Relaxed surfaces of WP (P-6m2)

Miller indices refer to the conventional cell with roughly a = 3.2 Å, c = 3.2 Å. A slab's termination, or an adsorbate's site, needn't be the most stable one. Unless it was free, the lattice is the bulk crystal's, which may come from another functional.

A (10-11) slab (7 P and 7 W atoms), relaxed in r2SCAN with the first 6 atoms held:
14
Lattice="3.2324 0 0 1.6162 4.2478 0 0 0 27.7239" pbc="T T F"
P 1.616 0.587 11.581
W 3.232 2.403 11.932
P 1.616 2.99 13.687
W 1.616 0.558 14.037
P 3.232 1.145 15.792
W 1.616 2.961 16.143
P 1.616 4.222 7.282
W 1.616 1.739 7.87
P 3.232 2.456 9.469
W 3.232 0.035 9.799
P 3.232 3.573 17.872
W 3.232 1.12 18.257
W 3.232 3.616 20.152
P 1.616 1.795 20.326

A (10-10) slab (6 P and 6 W atoms), relaxed in r2SCAN with the first 4 atoms held:
12
Lattice="3.195 0 0 0 3.2324 0 0 0 29.67" pbc="T T F"
W 0 0 12.969
P 1.597 1.616 13.902
W 0 1.616 15.768
P 1.597 0 16.701
W 0 0 7.596
P 1.597 1.616 8.199
W 0 1.616 10.104
P 1.597 0 11.082
W 0 0 18.575
P 1.597 1.616 19.501
W 0 1.616 21.306
P 1.597 0 22.392

A (11-22) slab (28 P and 28 W atoms), relaxed in r2SCAN:
56
Lattice="4.5449 0 0 0 11.1975 0 0 0 30.6462" pbc="T T F"
P 2.192 0.848 7.332
W 4.404 11.079 7.7
P 1.19 9.146 8.151
P 1.036 3.736 8.429
W 3.246 2.694 8.656
W 3.45 8.635 8.653
P 4.443 6.521 9.406
P 4.483 0.955 9.719
W 2.137 5.573 9.697
W 2.231 11.138 9.663
W 1.076 2.857 10.778
P 3.335 3.786 10.773
W 1.115 8.386 10.769
P 3.368 9.339 10.832
P 2.193 0.956 11.906
W 4.506 5.647 11.87
P 2.217 6.549 11.887
W 4.468 0.001 11.961
P 1.052 3.764 13.049
P 1.069 9.321 13.036
W 3.322 2.816 13.058
W 3.346 8.401 13.072
W 2.191 0.013 14.183
P 4.459 0.957 14.201
W 2.188 5.622 14.185
P 4.463 6.535 14.166
W 1.043 2.823 15.323
P 3.316 3.761 15.323
W 1.043 8.396 15.323
P 3.316 9.344 15.323
P 2.173 0.957 16.445
W 4.441 0.013 16.464
W 4.444 5.622 16.461
P 2.169 6.535 16.48
W 3.309 2.816 17.588
P 1.035 3.764 17.597
W 3.286 8.401 17.574
P 1.018 9.321 17.611
W 2.164 0.001 18.685
P 4.439 0.956 18.741
W 2.126 5.647 18.777
P 4.415 6.549 18.759
P 3.264 9.339 19.814
W 1.011 2.857 19.868
P 3.297 3.786 19.873
W 0.972 8.386 19.877
P 2.149 0.955 20.927
W 4.495 5.573 20.949
W 4.4 11.138 20.983
P 2.189 6.521 21.241
W 3.386 2.694 21.991
W 3.182 8.635 21.993
P 1.051 3.736 22.217
P 0.897 9.146 22.495
W 2.228 11.079 22.946
P 4.44 0.848 23.314

A (20-21) slab (12 P and 12 W atoms), relaxed in r2SCAN with the first 8 atoms held:
24
Lattice="3.2324 0 0 1.6162 6.9762 0 0 0 29.0562" pbc="T T F"
W 1.616 4.73 12.498
P 3.232 2.892 12.712
W 3.232 0.68 13.78
P 3.232 5.818 13.994
W 3.232 3.606 15.062
P 1.616 1.769 15.276
W 3.232 6.533 16.344
P 1.616 4.695 16.558
P 3.232 4.957 7.458
W 1.616 6.765 7.686
P 1.616 1.161 8.745
W 3.232 2.896 8.787
W 3.232 5.895 9.86
P 1.616 4.04 10.148
W 1.616 1.814 11.176
P 1.616 6.961 11.411
W 1.616 2.467 17.617
P 3.232 0.632 17.867
W 1.616 5.411 18.912
P 3.232 3.572 19.058
W 3.232 1.369 20.168
P 3.232 6.521 20.622
W 3.232 4.239 21.251
P 1.616 2.538 21.731
